Relaxed point defects in MgCdSi2As4 (I-4)

Each is one defect in a periodic cell, named by the atoms that it adds and removes. Nearby atoms may have rearranged, and its site needn't be the most stable one. Unless it was free, the lattice is the bulk crystal's, which may come from another functional.

One Si vacancy (As32Cd8Mg8Si15), relaxed in r2SCAN:
63
Lattice="-11.8262 0 0 0 -11.8262 0 17.7393 17.7393 10.823" pbc="T T T"
Si -3.039 -8.891 0.003
Mg -5.923 -5.889 0.015
Mg -0.034 -5.89 0.048
Si -8.892 -2.944 0.03
Mg -0.068 -0.026 0.012
Si -2.953 -2.832 0.086
As -7.659 -7.358 1.315
As -4.203 -4.42 1.335
As 1.668 1.414 1.342
As -4.329 1.451 1.257
As -1.789 -7.385 1.356
As 1.665 -4.419 1.383
As -7.651 -1.454 1.38
As -1.792 -1.268 1.493
Cd 0.135 3.163 2.54
Si -2.995 -5.887 2.741
Si 2.957 -5.884 2.715
Cd -5.884 -2.907 2.743
Cd -0.06 -2.858 2.713
Cd -5.94 2.988 2.673
Si 2.945 0.01 2.77
Si -2.98 0.391 2.896
As 4.442 -4.662 4.087
As -1.509 -4.645 4.081
As 1.494 -1.239 4.148
As -4.407 -1.148 4.069
As 4.412 1.279 4.108
As -4.386 4.618 4.102
As 1.532 4.69 4.14
Mg -2.847 2.572 4.949
Mg -2.971 -2.886 5.38
Si 5.901 -0.006 5.436
As -0.087 0.205 5.384
Si -0.06 5.883 5.415
Si 5.933 5.894 5.419
Mg 2.965 2.952 5.475
Mg 2.945 8.835 5.462
As 10.509 4.22 6.57
As 7.215 1.512 6.683
As 7.176 7.426 6.724
As 4.679 4.426 6.772
As 1.195 7.372 6.763
As 4.642 10.333 6.777
As 10.579 10.356 6.771
As 1.354 1.474 6.901
Cd 8.883 5.813 7.984
Si 5.973 2.976 8.111
Si 11.823 2.952 8.122
Cd 2.948 5.916 8.138
Si 5.9 8.861 8.123
Si 11.804 8.871 8.134
Cd 8.851 11.84 8.148
Cd 3.051 11.825 8.265
As 10.283 7.607 9.431
As 7.385 4.244 9.506
As 13.248 4.247 9.511
As 4.431 7.632 9.509
As 7.326 10.137 9.513
As 13.257 10.135 9.499
As 10.352 13.551 9.521
As 4.493 13.634 9.574
Mg 11.721 5.917 10.792
Si 8.823 8.866 10.818
